Relaxed point defects in Co2AlO4 (Imma)

Each is one defect in a periodic cell, named by the atoms that it adds and removes. Nearby atoms may have rearranged, and its site needn't be the most stable one. Unless it was free, the lattice is the bulk crystal's, which may come from another functional.

One O vacancy (Al16Co32O63), relaxed in r2SCAN+U:
111
Lattice="-11.412 0 0.0008 -5.7054 -5.7503 -8.0863 11.4108 0 16.1727" pbc="T T T"
O -5.691 -5.572 -6.163
O -11.473 -5.539 -6.149
Al -15.678 -4.313 -6.055
O -14.228 -5.555 -5.967
O -8.571 -5.573 -5.982
Al -12.816 -4.315 -5.846
O -9.848 -4.311 -4.187
O -7.292 -4.312 -4.187
O -4.125 -4.314 -4.165
Co -8.568 -5.749 -4.058
O -12.993 -4.314 -4.052
Co -2.853 -2.867 -4.017
Co -11.364 -4.312 -2.967
Co -5.714 -4.314 -3.03
O -8.566 -2.7 -2.135
O -2.845 -2.7 -2.123
Al -9.983 -1.443 -2.021
Al -7.121 -1.45 -2.028
Al -4.28 -1.443 -2.007
Al -1.424 -1.431 -2.014
O -11.407 -2.69 -1.912
O -5.711 -2.711 -1.937
Co -8.56 -4.312 -1.032
Co -2.863 -4.312 -1.024
O -7.006 -1.456 -0.149
O -4.38 -1.535 -0.15
O -10.126 -1.436 -0.122
O -1.263 -1.428 -0.122
Co -5.71 -5.746 -0.008
Co -5.707 -2.885 -0.01
Co 0.005 -2.872 0.007
Co -11.398 -0.002 0.001
O -10.133 -4.313 0.131
O -6.999 -4.316 0.13
O -4.432 -4.318 0.127
O -1.274 -4.313 0.128
Co -8.541 -1.44 1.032
Co -2.854 -1.446 1.019
O -5.708 -5.574 1.924
O 0.001 -5.574 1.929
O -5.707 -3.054 1.922
O 0.001 -3.053 1.929
Al -7.134 -4.313 2.017
Al -4.282 -4.314 2.015
Al -1.426 -4.313 2.022
Al 1.429 -4.313 2.024
O -8.559 -5.576 2.126
O -2.852 -5.573 2.124
O -8.559 -3.051 2.126
O -2.852 -3.055 2.123
Co -5.715 -1.437 3
Co -0.001 -1.438 3.02
O -7.283 -4.313 3.917
O -4.132 -4.312 3.916
O -1.583 -4.312 3.916
O 1.582 -4.313 3.913
Co -2.855 -5.748 4.037
Co -2.855 -2.876 4.035
Co 2.855 -2.877 4.047
Co 2.852 -0.01 4.07
O -7.277 -1.438 4.181
O -4.137 -1.44 4.165
O -1.585 -1.432 4.159
O 1.584 -1.436 4.17
Co -5.71 -4.313 5.066
Co 0.009 -4.314 5.062
O -2.844 -2.698 5.971
O 2.857 -2.701 5.971
O -2.861 -0.174 5.95
O 2.857 -0.179 5.967
O -0.004 -2.688 6.123
Al -4.279 -1.43 6.063
Al -1.417 -1.424 6.057
Al 1.424 -1.436 6.078
Al 4.28 -1.446 6.072
O -0.005 -0.168 6.149
O -5.694 -2.702 6.165
O -5.703 -0.185 6.174
Co -2.899 -4.306 6.997
Co 2.837 -4.314 7.068
O -1.301 -1.422 7.938
O 1.314 -1.359 7.941
O -4.421 -1.439 7.963
O 4.441 -1.448 7.964
Co -0.023 -5.727 8.068
Co -5.692 -2.874 8.087
Co -0.026 -2.898 8.067
Co 5.71 -0.003 8.093
O -4.385 -4.314 8.221
O 1.256 -4.307 8.21
O 4.444 -4.313 8.208
Co -2.839 -1.436 9.119
Co 2.849 -1.429 9.103
O -0.066 -3.086 10.016
O 5.72 -3.054 10.01
Al 1.413 -4.313 10.086
Al 4.277 -4.312 10.098
O -2.817 -3.072 10.204
O 2.839 -3.05 10.192
Co -0.01 -1.439 11.087
Co 5.705 -1.438 11.108
Co 2.843 -2.874 12.116
Co 8.561 0 12.134
O 4.12 -1.442 12.247
O -1.571 -1.438 12.267
O 1.568 -1.434 12.253
O 7.29 -1.441 12.256
O 2.862 -0.173 14.062
O 8.563 -0.176 14.058
O 5.703 -0.191 14.205
O 0.012 -0.173 14.252
